Relaxed structures from a DFT study of an interstitial O2 molecule in amorphous In-Ga-Zn oxide (In:Ga:Zn = 1:1:4)

They can include metastable forms and reference structures, such as a clean host or a free molecule. Learned potentials proposed many of the starting structures, and made any amorphous part.

A periodic cell (Ga12In12O84Zn48), relaxed in r2SCAN:
156
Lattice="12.5209 0 0 0 12.5209 0 0 0 12.5209" pbc="T T T"
Zn 11.924 8.107 0.222
O 8.796 8.938 0.231
Zn 11.134 2.114 0.303
Ga 7.539 7.613 0.295
Zn 7.82 10.568 0.265
O 3.127 3.656 0.489
In 9.845 5.254 0.606
O 5.25 0.694 0.693
O 5.908 8.402 0.655
O 8.46 3.665 0.883
Ga 3.91 1.918 1.059
In 2.137 9.402 1.09
O 0.441 2.751 1.188
In 1.12 0.561 1.366
O 8.12 6.321 1.469
In 6.476 4.437 1.77
O 1.33 5.442 1.806
Zn 3.195 5.12 1.895
O 12.45 8.605 2.002
O 1.95 11.229 2.032
O 11.104 11.342 1.964
In 9.357 12.472 2.05
Zn 6.354 0.163 2.136
O 10.428 1.793 2.076
O 7.591 11.146 2.107
Ga 0.045 4.218 2.297
O 4.889 5.763 2.271
In 4.94 7.832 2.421
O 2.831 1.331 2.501
O 5.067 2.866 2.466
O 10.893 5 2.459
O 2.884 8.023 2.45
Zn 8.94 3.011 2.742
Zn 1.127 7.142 2.791
Ga 11.394 9.828 2.912
O 7.886 1.174 2.969
Zn 3.254 11.929 3.245
Zn 7.954 6.554 3.394
Zn 7.842 9.742 3.41
O 7.66 4.507 3.519
O 0.427 0.684 3.567
O 6.671 8.064 3.584
O 5.055 0.042 3.708
O 9.755 9.491 3.664
Zn 11.419 1.852 3.825
Zn 1.844 2.141 3.949
O 0.348 3.378 3.93
Ga 4.969 1.9 4.007
Zn 10.725 6.031 4.178
O 0.09 6.653 4.34
O 12.469 10.1 4.403
O 9.815 2.405 4.707
Ga 0.617 11.767 4.736
Zn 8.265 1.242 4.847
O 9.159 7.001 4.821
O 4.589 9.662 4.889
O 2.549 5.191 5.138
O 2.455 11.773 5.134
O 6.375 2.178 5.218
O 3.472 2.305 5.173
Zn 6.86 4.123 5.212
O 7.3 10.363 5.234
Zn 5.576 11.325 5.171
Zn 0.176 8.368 5.293
Zn 6.143 8.662 5.45
Zn 9.929 8.887 5.427
In 0.536 4.728 5.565
O 10.989 5.007 5.9
O 5.264 4.878 6.021
Zn 3.063 9.899 5.994
Ga 3.609 4.024 6.057
O 12.187 12.419 6.157
Zn 9.869 3.49 6.307
O 1.761 8.523 6.332
Zn 3.208 0.6 6.434
Zn 2.533 6.738 6.386
Zn 8.428 6.373 6.495
O 8.12 4.464 6.622
O 11.212 8.086 6.581
O 5.094 0.05 6.728
O 8.117 0.533 6.662
Ga 6.413 1.322 6.918
O 6.788 7.522 6.904
Zn 8.101 11.053 6.87
O 0.627 3.127 6.971
O 9.94 10.402 7.099
Ga 5.505 6.184 7.332
Zn 0.324 1.338 7.406
O 0.932 5.967 7.383
O 4.032 7.209 7.441
Ga 11.514 11.328 7.518
In 11.287 6.212 7.637
O 3.256 3.911 7.847
O 3.485 10.411 7.881
O 2.178 0.7 8.057
O 9.695 2.729 8.106
Zn 0.776 8.34 8.102
Zn 9.563 0.85 8.186
O 9.285 6.684 8.201
O 6.703 10.557 8.166
O 6.325 2.476 8.269
Zn 10.191 8.716 8.338
O 0.258 10.265 8.258
Zn 7.853 3.654 8.399
Zn 5.004 11.471 8.492
O 11.553 0.371 8.621
Zn 6.915 8.622 8.612
Zn 1.904 11.283 8.586
In 1.273 4.232 8.69
Zn 3.761 8.646 8.74
Zn 4.946 3.719 8.805
O 6.064 5.403 8.912
O 11.682 4.792 9.141
O 11.733 7.698 9.232
O 8.943 12.178 9.511
O 2.05 8.408 9.598
O 8.694 9.013 9.573
Zn 8.361 6.128 9.744
O 5.38 8.489 9.847
Zn 7.763 10.746 9.841
In 2.853 1.436 10.017
In 10.476 3.423 10.007
O 4.38 12.466 10.095
O 0.988 2.482 10.186
O 8.536 4.224 10.196
Zn 12.402 0.509 10.434
O 4.027 3.111 10.372
Zn 5.602 6.627 10.5
O 1.416 11.597 10.472
Zn 11.973 6.213 10.55
Zn 0.735 9.638 10.565
O 1.283 5.349 10.68
O 10.447 1.638 10.999
Zn 2.329 7.042 10.979
Ga 8.931 0.602 11.066
Zn 9.814 8.634 11.134
O 7.363 1.473 11.219
O 7.395 6.77 11.2
Zn 5.836 0.308 11.397
O 3.975 6.115 11.35
O 6.58 10.938 11.366
O 11.475 9.685 11.497
Zn 7.527 3.314 11.65
Zn 5.261 9.451 11.6
Zn 3.076 11.718 11.63
Ga 4.261 4.348 11.685
O 10.685 6.838 11.921
In 1.074 3.704 11.961
O 11.299 4.048 11.999
O 1.257 8.233 12.129
O 2.674 1.034 12.275
O 5.946 4.173 12.312
O 3.616 10.081 12.315
O 12.226 0.362 12.398
Zn 11.159 11.248 12.505
O 9.27 11.995 12.49

A periodic cell (Ga12In12O86Zn48, net moment 2 μB), relaxed in r2SCAN:
158
Lattice="12.5209 0 0 0 12.5209 0 0 0 12.5209" pbc="T T T"
Zn 7.914 10.546 0.135
Zn 11.186 2.148 0.243
Ga 7.637 7.677 0.156
Zn 11.965 8.102 0.256
O 6.003 8.523 0.503
O 3.288 3.678 0.609
O 5.24 0.673 0.661
In 9.768 5.282 0.708
O 8.395 3.671 0.999
In 2.212 9.454 0.998
O 0.456 2.823 1.107
Ga 3.969 1.911 1.15
In 1.094 0.535 1.437
O 8.126 6.434 1.438
In 6.469 4.415 1.805
Zn 3.182 5.278 1.836
O 1.351 5.531 1.894
O 10.46 1.795 2.023
O 12.516 8.648 2.01
O 7.64 11.142 1.977
O 1.956 11.211 2.037
O 11.172 11.373 1.962
In 9.397 12.478 1.99
Zn 6.386 0.139 2.082
O 4.923 5.807 2.127
Ga 0.075 4.268 2.238
In 5.042 7.87 2.211
O 2.982 8.05 2.298
O 5.144 2.819 2.502
O 10.915 5.027 2.491
O 2.884 1.318 2.583
Zn 8.951 2.981 2.764
Zn 1.147 7.235 2.815
Ga 11.422 9.838 2.892
O 7.911 1.131 2.957
Zn 3.28 11.874 3.239
Zn 7.874 9.788 3.322
Zn 7.93 6.606 3.361
O 0.436 0.705 3.534
O 6.693 8.16 3.468
O 7.586 4.601 3.57
O 9.768 9.444 3.566
O 5.086 12.512 3.677
Zn 11.419 1.881 3.785
Zn 1.838 2.195 3.936
O 0.336 3.406 3.899
Ga 4.956 1.837 4.014
Zn 10.744 6.076 4.213
O 0.127 6.667 4.382
O 12.428 10.083 4.437
O 9.787 2.445 4.644
O 4.608 6.84 4.667
O 3.458 7.248 4.696
Ga 0.579 11.761 4.686
Zn 8.254 1.234 4.834
O 9.127 7.012 4.798
O 4.587 9.704 4.994
O 2.406 11.647 5.068
O 6.358 2.149 5.217
O 3.458 2.215 5.185
Zn 6.75 4.116 5.207
O 7.328 10.357 5.16
Zn 5.604 11.32 5.172
Zn 9.905 8.871 5.349
O 2.475 5.01 5.439
Zn 0.161 8.372 5.376
Zn 6.17 8.667 5.363
In 0.434 4.719 5.607
O 10.93 5.073 5.981
Zn 3.018 9.811 6.04
O 12.044 12.506 5.989
Ga 3.545 3.808 6.245
Zn 3.206 0.454 6.261
Zn 9.82 3.526 6.254
O 5.191 4.671 6.25
Zn 8.4 6.328 6.442
O 1.725 8.447 6.454
O 8.089 0.539 6.642
O 8.046 4.421 6.589
Zn 2.4 6.638 6.64
O 11.135 8.041 6.563
O 5.076 0.026 6.715
O 6.696 7.477 6.844
Zn 8.053 11.062 6.824
Ga 6.381 1.309 6.917
O 0.54 3.12 7.005
O 9.891 10.426 6.95
Zn 0.241 1.314 7.304
Ga 11.457 11.354 7.348
Ga 5.463 6.15 7.361
O 0.817 5.905 7.544
O 3.919 6.987 7.708
O 2.1 0.584 7.809
In 11.208 6.244 7.83
O 0.269 10.317 7.93
O 3.457 10.349 7.928
O 9.665 2.709 8.037
O 3.223 3.46 8.035
Zn 9.562 0.824 8.13
O 6.673 10.543 8.105
O 9.167 6.593 8.172
Zn 0.582 8.418 8.204
Zn 10.059 8.789 8.179
O 6.251 2.409 8.315
Zn 7.81 3.563 8.33
O 11.519 0.33 8.525
Zn 1.843 11.245 8.528
Zn 4.981 11.417 8.463
Zn 6.87 8.603 8.552
In 1.123 4.156 8.767
Zn 3.668 8.591 8.799
Zn 5.022 3.787 8.955
O 6.071 5.436 8.966
O 11.617 4.771 9.294
O 11.465 7.878 9.276
In 3.069 1.631 9.352
O 8.9 12.172 9.45
O 8.629 8.986 9.474
O 1.939 8.289 9.614
Zn 8.182 6.027 9.66
O 5.348 8.545 9.826
Zn 7.76 10.706 9.786
O 4.359 0.075 9.982
O 1.109 2.262 10.019
In 10.325 3.361 9.976
O 8.404 4.129 10.135
Zn 12.438 0.478 10.356
O 1.358 11.532 10.402
O 4.043 3.105 10.506
Zn 5.549 6.73 10.545
Zn 0.876 9.589 10.706
O 1.343 5.013 10.835
O 10.527 1.558 10.909
Zn 10.085 8.509 10.874
Ga 8.979 0.557 11.021
Zn 2.209 6.869 10.975
Zn 11.983 5.583 11.093
O 7.357 6.699 11.18
Zn 5.835 0.365 11.344
O 7.432 1.449 11.277
O 6.591 11.018 11.304
O 3.949 6.133 11.384
Zn 5.221 9.605 11.529
O 11.604 9.682 11.537
Zn 2.989 11.973 11.473
Zn 7.565 3.283 11.709
Ga 4.348 4.404 11.755
In 1.611 3.111 11.899
O 10.981 4.032 11.989
O 10.793 6.777 12.029
O 3.54 10.273 12.134
O 1.322 8.142 12.176
O 6.023 4.204 12.323
O 12.292 0.392 12.374
O 2.591 1.175 12.408
O 9.357 11.973 12.44
O 8.917 8.942 12.451
Zn 11.242 11.259 12.484

A periodic cell (Ga12In12O86Zn48, net moment 2 μB), relaxed in HSE06:
158
Lattice="12.5209 0 0 0 12.5209 0 0 0 12.5209" pbc="T T T"
Ga 7.66 7.677 0.141
Zn 7.92 10.551 0.133
Zn 11.19 2.156 0.241
Zn 11.975 8.119 0.255
O 6.028 8.526 0.491
O 3.293 3.672 0.594
O 5.241 0.685 0.661
In 9.78 5.298 0.73
O 8.386 3.706 1.021
In 2.253 9.463 0.99
O 0.455 2.847 1.094
Ga 3.964 1.908 1.151
In 1.101 0.536 1.429
O 8.173 6.472 1.439
In 6.447 4.398 1.816
Zn 3.191 5.275 1.807
O 1.363 5.535 1.906
O 10.451 1.785 2.013
O 12.492 8.64 2.023
O 7.642 11.145 1.974
O 1.958 11.214 2.008
O 11.136 11.36 1.975
In 9.388 12.478 1.978
Zn 6.379 0.133 2.086
O 4.929 5.815 2.1
Ga 0.088 4.279 2.244
In 5.058 7.865 2.169
O 3.013 8.075 2.287
O 5.123 2.817 2.512
O 10.93 5.029 2.492
O 2.873 1.318 2.577
Zn 8.945 2.966 2.75
Zn 1.136 7.243 2.801
Ga 11.407 9.83 2.901
O 7.917 1.121 2.951
Zn 3.258 11.879 3.241
Zn 7.869 9.789 3.32
Zn 7.914 6.61 3.357
O 0.432 0.7 3.52
O 6.668 8.162 3.459
O 7.535 4.622 3.572
O 9.759 9.43 3.571
O 5.073 12.513 3.673
Zn 11.421 1.896 3.759
Zn 1.832 2.189 3.933
O 0.343 3.413 3.901
Ga 4.944 1.831 4.018
Zn 10.755 6.076 4.224
O 0.135 6.665 4.386
O 12.42 10.085 4.436
O 9.786 2.453 4.634
O 3.496 7.198 4.644
O 4.601 6.746 4.656
Ga 0.571 11.761 4.678
Zn 8.258 1.247 4.829
O 9.122 6.995 4.797
O 4.578 9.689 5.019
O 2.394 11.654 5.063
O 6.351 2.143 5.21
O 3.452 2.219 5.186
Zn 6.737 4.111 5.218
O 7.32 10.366 5.153
Zn 5.585 11.308 5.165
Zn 9.895 8.851 5.347
Zn 0.16 8.368 5.382
Zn 6.177 8.672 5.36
O 2.465 5.013 5.474
In 0.436 4.717 5.62
O 10.944 5.072 5.993
O 12.054 12.504 5.988
Zn 3.013 9.803 6.061
Zn 3.202 0.451 6.261
Zn 9.822 3.532 6.251
Ga 3.536 3.805 6.256
O 5.181 4.663 6.278
Zn 8.404 6.321 6.451
O 1.72 8.435 6.456
O 8.087 0.541 6.632
O 8.045 4.413 6.584
O 11.128 8.032 6.563
O 5.074 0.027 6.707
Zn 2.384 6.63 6.696
O 6.695 7.471 6.843
Zn 8.056 11.066 6.811
Ga 6.381 1.3 6.902
O 0.534 3.121 7.014
O 9.897 10.435 6.952
Zn 0.25 1.309 7.309
Ga 11.467 11.353 7.34
Ga 5.463 6.154 7.37
O 0.798 5.887 7.57
O 3.931 7.01 7.697
O 2.111 0.593 7.816
In 11.204 6.241 7.842
O 0.27 10.321 7.935
O 3.451 10.356 7.942
O 9.672 2.706 8.036
O 3.213 3.452 8.04
Zn 9.573 0.823 8.128
O 6.675 10.555 8.101
O 9.173 6.57 8.18
Zn 0.582 8.424 8.209
Zn 10.065 8.793 8.172
O 6.252 2.399 8.296
Zn 7.818 3.536 8.317
O 11.523 0.322 8.519
Zn 6.864 8.615 8.547
Zn 1.838 11.258 8.534
Zn 4.978 11.425 8.457
In 1.101 4.144 8.776
Zn 3.662 8.596 8.81
Zn 5.028 3.779 8.935
O 6.058 5.441 8.971
O 11.604 4.759 9.301
O 11.46 7.878 9.269
In 3.074 1.644 9.351
O 8.63 8.988 9.455
O 8.895 12.194 9.455
O 1.934 8.284 9.624
Zn 8.167 6.003 9.659
O 5.347 8.548 9.827
Zn 7.775 10.713 9.77
O 4.358 0.095 9.979
O 1.128 2.266 10.029
In 10.309 3.36 9.977
O 8.394 4.109 10.124
Zn 12.446 0.482 10.362
O 1.363 11.535 10.409
O 4.053 3.11 10.494
Zn 5.546 6.739 10.551
Zn 0.882 9.593 10.715
O 1.334 5 10.841
O 10.535 1.565 10.9
Zn 10.099 8.515 10.865
Ga 8.987 0.566 11.024
Zn 2.205 6.864 10.99
Zn 11.968 5.557 11.104
O 7.358 6.696 11.179
Zn 5.851 0.376 11.346
O 7.45 1.458 11.298
O 6.609 11.031 11.293
O 3.95 6.123 11.39
Zn 5.244 9.619 11.526
O 11.613 9.691 11.541
Zn 2.999 11.979 11.465
Zn 7.574 3.295 11.727
Ga 4.359 4.397 11.745
In 1.621 3.11 11.901
O 10.937 4.032 11.991
O 10.812 6.774 12.048
O 3.563 10.287 12.137
O 1.341 8.162 12.193
O 6.018 4.188 12.342
O 12.292 0.393 12.388
O 2.586 1.179 12.415
O 8.919 8.952 12.421
O 9.36 11.984 12.441
Zn 11.239 11.259 12.503

A periodic cell (Ga12In12O84Zn48), relaxed in HSE06:
156
Lattice="12.5209 0 0 0 12.5209 0 0 0 12.5209" pbc="T T T"
Zn 11.161 11.25 0.006
Zn 11.937 8.116 0.242
O 8.791 8.937 0.206
Zn 11.141 2.122 0.298
Ga 7.551 7.605 0.275
Zn 7.832 10.57 0.262
O 3.126 3.647 0.474
In 9.86 5.261 0.622
O 5.92 8.387 0.64
O 5.252 0.706 0.693
O 8.464 3.689 0.888
Ga 3.906 1.913 1.056
In 2.17 9.409 1.096
O 0.447 2.772 1.18
In 1.132 0.566 1.354
O 8.148 6.337 1.458
In 6.466 4.423 1.773
O 1.35 5.45 1.831
Zn 3.206 5.092 1.886
O 12.451 8.61 2.023
O 1.954 11.236 2.008
O 11.071 11.335 1.981
In 9.348 12.481 2.034
Zn 6.347 0.16 2.141
O 10.42 1.79 2.063
O 7.596 11.154 2.099
Ga 0.061 4.234 2.297
O 4.896 5.756 2.257
In 4.954 7.81 2.383
O 2.822 1.334 2.493
O 5.051 2.866 2.471
O 10.915 5.014 2.455
O 2.914 8.046 2.455
Zn 8.928 3.004 2.733
Zn 1.142 7.155 2.797
Ga 11.388 9.827 2.922
O 7.892 1.167 2.964
Zn 3.233 11.935 3.255
Zn 7.947 6.559 3.379
Zn 7.846 9.751 3.404
O 7.633 4.511 3.51
O 0.424 0.683 3.557
O 6.655 8.069 3.566
O 5.044 0.048 3.705
O 9.754 9.462 3.659
Zn 11.42 1.868 3.797
Zn 1.836 2.137 3.946
O 0.351 3.387 3.928
Ga 4.956 1.899 4.008
Zn 10.744 6.04 4.188
O 0.105 6.66 4.352
O 12.455 10.111 4.413
O 9.815 2.411 4.696
Ga 0.602 11.777 4.737
Zn 8.268 1.255 4.844
O 9.152 6.982 4.814
O 4.58 9.674 4.92
O 2.437 11.78 5.136
O 6.367 2.174 5.21
O 3.466 2.306 5.174
Zn 6.845 4.12 5.211
O 2.538 5.181 5.162
O 7.298 10.367 5.225
Zn 5.567 11.326 5.17
Zn 0.172 8.376 5.31
Zn 6.141 8.666 5.431
Zn 9.914 8.868 5.423
In 0.534 4.724 5.575
O 11.001 5.011 5.91
O 5.251 4.873 6.033
Zn 3.054 9.893 6.015
Ga 3.599 4.019 6.07
O 12.181 12.431 6.156
Zn 9.871 3.497 6.297
O 1.752 8.518 6.349
Zn 3.206 0.594 6.439
Zn 2.516 6.733 6.406
Zn 8.425 6.364 6.495
O 8.116 4.455 6.609
O 11.197 8.076 6.581
O 5.093 0.054 6.73
O 8.11 0.537 6.654
Ga 6.411 1.32 6.905
O 6.779 7.521 6.894
Zn 8.099 11.058 6.861
O 0.625 3.126 6.976
O 9.941 10.409 7.097
Ga 5.497 6.192 7.327
Zn 0.33 1.334 7.419
O 0.918 5.952 7.393
O 4.025 7.205 7.445
Ga 11.515 11.328 7.507
In 11.286 6.209 7.645
O 3.245 3.902 7.856
O 3.479 10.413 7.899
O 2.186 0.704 8.071
O 9.705 2.727 8.101
Zn 0.765 8.351 8.122
Zn 9.573 0.849 8.185
O 6.319 2.475 8.249
O 9.286 6.669 8.196
O 0.258 10.273 8.238
O 6.709 10.562 8.168
Zn 10.186 8.708 8.326
Zn 7.863 3.622 8.38
Zn 5.002 11.469 8.491
O 11.557 0.36 8.622
Zn 6.907 8.63 8.606
Zn 1.896 11.288 8.597
In 1.262 4.228 8.686
Zn 3.747 8.639 8.746
Zn 4.951 3.728 8.797
O 6.054 5.417 8.905
O 11.675 4.78 9.143
O 11.72 7.685 9.232
O 8.935 12.196 9.513
O 2.041 8.398 9.616
O 8.702 9.009 9.568
Zn 8.338 6.103 9.726
O 5.375 8.495 9.844
Zn 7.78 10.744 9.833
In 2.875 1.451 10.017
In 10.463 3.424 10.006
O 4.38 12.476 10.099
O 1.014 2.482 10.186
O 8.53 4.207 10.179
Zn 12.416 0.503 10.438
O 4.053 3.106 10.37
Zn 5.591 6.637 10.497
O 1.412 11.582 10.484
Zn 11.96 6.197 10.553
Zn 0.757 9.632 10.604
O 1.276 5.333 10.682
O 10.454 1.644 10.991
Zn 2.32 7.027 10.996
Ga 8.94 0.609 11.066
Zn 9.835 8.632 11.131
O 7.379 1.478 11.233
O 7.391 6.766 11.185
Zn 5.85 0.314 11.401
O 3.974 6.101 11.352
O 6.594 10.945 11.361
O 11.489 9.685 11.518
Zn 5.272 9.464 11.6
Zn 3.082 11.721 11.617
Zn 7.532 3.32 11.659
Ga 4.269 4.34 11.683
In 1.07 3.694 11.948
O 10.704 6.834 11.943
O 11.292 4.051 11.992
O 1.277 8.236 12.162
O 2.674 1.035 12.271
O 5.944 4.163 12.328
O 3.623 10.088 12.314
O 12.231 0.365 12.408
O 9.277 12.004 12.486

A periodic cell (Ga12In12O86Zn48, charge -1, net moment 1 μB), relaxed in r2SCAN:
158
Lattice="12.5209 0 0 0 12.5209 0 0 0 12.5209" pbc="T T T"
Zn 11.955 8.108 0.225
Zn 7.842 10.606 0.232
Zn 11.175 2.207 0.251
Ga 7.442 7.652 0.343
O 8.745 8.944 0.281
O 3.285 3.719 0.548
O 5.238 0.723 0.665
In 9.783 5.303 0.655
O 5.815 8.468 0.683
O 8.425 3.678 1.004
In 2.226 9.479 0.967
Ga 3.947 1.956 1.121
O 0.459 2.842 1.105
In 1.108 0.581 1.419
O 8.075 6.352 1.5
In 6.495 4.484 1.835
Zn 3.215 5.279 1.852
O 1.376 5.542 1.866
O 10.48 1.824 2.036
O 12.414 8.597 2.004
O 1.946 11.243 2.021
O 11.153 11.363 1.968
In 9.412 12.517 2.003
Zn 6.395 0.223 2.088
O 7.642 11.221 2.064
Ga 0.085 4.303 2.221
O 4.93 5.841 2.167
O 2.879 8.133 2.38
O 5.134 2.854 2.509
O 10.924 5.061 2.461
O 2.866 1.348 2.552
In 4.932 7.893 2.565
Zn 8.956 3.022 2.79
Zn 1.145 7.256 2.798
Ga 11.411 9.834 2.91
O 7.93 1.196 2.964
Zn 3.299 11.912 3.196
Zn 7.933 6.599 3.449
Zn 7.931 9.821 3.354
O 6.797 8.211 3.488
O 0.449 0.706 3.578
O 7.6 4.577 3.634
O 5.1 0.022 3.673
O 9.802 9.51 3.704
Zn 11.45 1.913 3.78
O 0.364 3.417 3.864
Ga 4.998 1.867 4.028
Zn 1.862 2.19 3.961
Zn 10.755 6.078 4.191
O 0.15 6.648 4.365
O 12.504 10.06 4.398
O 9.825 2.435 4.671
O 4.185 7.046 4.656
Ga 0.641 11.734 4.688
Zn 8.291 1.226 4.843
O 9.176 7.025 4.865
O 4.7 9.678 4.905
O 2.478 11.646 5.045
Zn 5.671 11.328 5.135
O 6.407 2.138 5.237
O 3.484 2.172 5.199
O 5.346 6.647 5.169
O 7.399 10.402 5.224
Zn 6.772 4.122 5.293
O 2.591 4.952 5.311
Zn 0.208 8.359 5.341
Zn 6.311 8.668 5.419
Zn 9.954 8.906 5.479
In 0.532 4.725 5.558
O 10.993 5.02 5.907
Zn 3.134 9.811 5.959
O 12.188 12.356 6.105
Zn 3.255 0.418 6.301
Zn 9.856 3.513 6.28
Ga 3.557 3.762 6.264
Zn 2.642 6.683 6.31
O 1.831 8.451 6.333
O 5.255 4.458 6.519
Zn 8.452 6.391 6.546
O 8.112 4.474 6.64
O 11.246 8.054 6.623
O 5.143 0.005 6.716
O 8.167 0.531 6.655
Ga 6.45 1.287 6.938
O 0.606 3.093 6.943
Zn 8.143 11.052 6.901
O 6.841 7.581 7.006
O 9.96 10.349 7.108
Zn 0.314 1.289 7.322
Ga 5.507 6.217 7.277
O 0.947 5.926 7.406
Ga 11.552 11.259 7.484
In 11.287 6.181 7.687
O 3.932 6.971 7.698
O 2.162 0.557 7.865
O 3.511 10.35 7.873
O 9.716 2.724 8.076
O 3.201 3.444 8.052
Zn 0.813 8.214 8.105
Zn 9.644 0.837 8.157
O 0.277 10.167 8.21
O 6.744 10.564 8.181
O 9.291 6.655 8.265
O 6.348 2.364 8.355
Zn 7.87 3.56 8.364
Zn 10.243 8.663 8.42
Zn 5.024 11.415 8.477
O 11.581 0.311 8.566
Zn 1.908 11.2 8.571
In 1.187 4.196 8.706
Zn 6.953 8.635 8.688
Zn 5.107 3.83 8.821
Zn 3.751 8.59 8.767
O 6.145 5.524 8.939
O 11.663 4.732 9.164
O 11.774 7.601 9.299
In 3.103 1.664 9.419
O 8.924 12.22 9.479
O 2.041 8.343 9.62
O 8.74 9.045 9.616
Zn 8.178 6.055 9.7
O 5.374 8.592 9.88
Zn 7.793 10.765 9.858
O 4.378 0.067 9.991
O 1.137 2.327 10.032
In 10.382 3.429 10.029
O 8.435 4.167 10.173
Zn 12.488 0.509 10.391
O 4.226 3.119 10.438
O 1.362 11.54 10.428
Zn 5.569 6.742 10.521
Zn 0.719 9.576 10.546
Zn 11.947 6.034 10.683
O 1.299 5.135 10.756
O 10.534 1.599 10.932
Zn 2.25 6.926 10.968
Ga 8.994 0.599 11.053
O 7.377 6.852 11.213
Zn 9.79 8.584 11.207
O 7.433 1.458 11.325
O 3.967 6.132 11.338
Zn 5.829 0.378 11.352
O 6.583 11.015 11.356
O 11.476 9.674 11.505
Zn 2.98 11.995 11.49
Zn 5.224 9.565 11.635
Zn 7.559 3.296 11.733
Ga 4.394 4.409 11.71
In 1.52 3.282 11.886
O 11.05 4.09 11.979
O 10.689 6.859 11.969
O 1.287 8.209 12.134
O 3.579 10.337 12.188
O 6.057 4.282 12.346
O 12.274 0.397 12.392
O 2.585 1.235 12.365
Zn 11.241 11.264 12.492
O 9.341 11.979 12.458

A periodic cell (Ga12In12O86Zn48, charge -1, net moment 1 μB), relaxed in HSE06:
158
Lattice="12.5209 0 0 0 12.5209 0 0 0 12.5209" pbc="T T T"
Zn 11.179 2.223 0.247
Zn 11.968 8.126 0.239
Zn 7.853 10.609 0.234
Ga 7.455 7.645 0.325
O 8.741 8.943 0.254
O 3.293 3.708 0.535
O 5.244 0.731 0.666
In 9.792 5.317 0.674
O 5.828 8.457 0.67
O 8.425 3.702 1.012
In 2.29 9.489 0.957
Ga 3.95 1.95 1.124
O 0.458 2.868 1.085
In 1.119 0.578 1.409
O 8.093 6.366 1.495
In 6.492 4.473 1.834
Zn 3.228 5.246 1.847
O 1.397 5.544 1.885
O 10.472 1.817 2.024
O 12.361 8.557 2.041
O 1.958 11.244 1.988
O 11.123 11.348 1.982
In 9.408 12.517 1.996
Zn 6.39 0.216 2.096
O 7.646 11.223 2.061
Ga 0.099 4.316 2.22
O 4.939 5.832 2.152
O 2.906 8.156 2.378
O 2.857 1.347 2.545
O 5.119 2.854 2.516
O 10.943 5.072 2.456
In 4.947 7.869 2.528
Zn 8.946 3.009 2.78
Zn 1.152 7.265 2.79
Ga 11.392 9.824 2.923
O 7.939 1.182 2.964
Zn 3.278 11.914 3.207
Zn 7.923 6.603 3.443
Zn 7.921 9.827 3.362
O 6.775 8.214 3.486
O 0.444 0.698 3.566
O 7.574 4.581 3.625
O 5.088 0.027 3.671
O 9.789 9.515 3.72
Zn 11.451 1.927 3.754
O 0.368 3.421 3.86
Ga 4.988 1.865 4.029
Zn 1.854 2.183 3.955
Zn 10.779 6.087 4.198
O 0.173 6.645 4.378
O 12.497 10.062 4.398
O 4.206 7.033 4.644
O 9.828 2.437 4.666
Ga 0.624 11.736 4.687
Zn 8.297 1.237 4.844
O 9.18 7.014 4.854
O 4.682 9.696 4.94
O 2.458 11.655 5.047
O 5.331 6.609 5.147
Zn 5.655 11.335 5.141
O 6.399 2.133 5.231
O 3.478 2.176 5.196
O 7.386 10.417 5.22
Zn 6.766 4.114 5.294
O 2.581 4.951 5.329
Zn 0.208 8.358 5.35
Zn 6.29 8.684 5.413
Zn 9.946 8.897 5.484
In 0.531 4.716 5.567
O 11.006 5.024 5.918
Zn 3.119 9.81 5.986
O 12.183 12.355 6.107
Zn 3.25 0.42 6.299
Zn 9.86 3.522 6.273
Ga 3.55 3.762 6.267
Zn 2.618 6.676 6.337
O 1.819 8.448 6.355
O 5.244 4.455 6.528
Zn 8.452 6.387 6.538
O 8.11 4.47 6.628
O 11.24 8.046 6.625
O 5.137 0.016 6.721
O 8.16 0.536 6.653
Ga 6.447 1.287 6.93
O 0.597 3.091 6.949
Zn 8.142 11.059 6.89
O 6.831 7.576 6.988
O 9.961 10.354 7.11
Zn 0.318 1.282 7.33
Ga 5.504 6.219 7.27
O 0.937 5.905 7.419
Ga 11.55 11.259 7.484
In 11.291 6.176 7.695
O 3.939 6.984 7.685
O 2.169 0.563 7.87
O 3.505 10.353 7.894
O 3.185 3.439 8.046
O 9.72 2.723 8.072
Zn 0.796 8.226 8.127
Zn 9.65 0.839 8.162
O 0.273 10.177 8.213
O 6.748 10.574 8.184
O 6.345 2.368 8.338
Zn 7.876 3.545 8.348
O 9.295 6.641 8.255
Zn 10.235 8.648 8.41
Zn 5.022 11.419 8.475
O 11.584 0.305 8.567
Zn 1.901 11.211 8.578
In 1.174 4.185 8.709
Zn 6.944 8.643 8.669
Zn 5.107 3.834 8.801
Zn 3.738 8.586 8.777
O 6.138 5.532 8.929
O 11.657 4.718 9.166
O 11.76 7.585 9.299
In 3.114 1.677 9.406
O 8.928 12.233 9.488
O 2.032 8.332 9.638
O 8.741 9.034 9.611
Zn 8.168 6.042 9.688
Zn 7.816 10.762 9.847
O 5.374 8.591 9.872
O 4.38 0.09 9.99
O 1.161 2.324 10.038
In 10.368 3.429 10.024
O 8.431 4.157 10.156
Zn 12.5 0.512 10.398
O 4.216 3.139 10.42
O 1.369 11.539 10.439
Zn 5.566 6.745 10.513
Zn 0.736 9.583 10.573
Zn 11.928 6.004 10.695
O 1.294 5.117 10.761
O 10.539 1.61 10.929
Zn 2.244 6.913 10.987
Ga 9.004 0.606 11.057
O 7.374 6.836 11.208
Zn 9.81 8.581 11.203
O 7.451 1.467 11.332
O 3.97 6.124 11.342
O 6.605 11.021 11.348
Zn 5.849 0.383 11.357
O 11.489 9.679 11.519
Zn 2.997 12.003 11.479
Zn 5.253 9.572 11.625
Zn 7.573 3.307 11.738
Ga 4.403 4.405 11.704
In 1.541 3.272 11.882
O 11.009 4.104 11.967
O 10.706 6.86 11.987
O 1.31 8.227 12.166
O 3.61 10.35 12.177
O 12.278 0.4 12.403
O 2.585 1.236 12.375
O 6.051 4.254 12.36
Zn 11.239 11.268 12.512
O 9.346 11.989 12.461
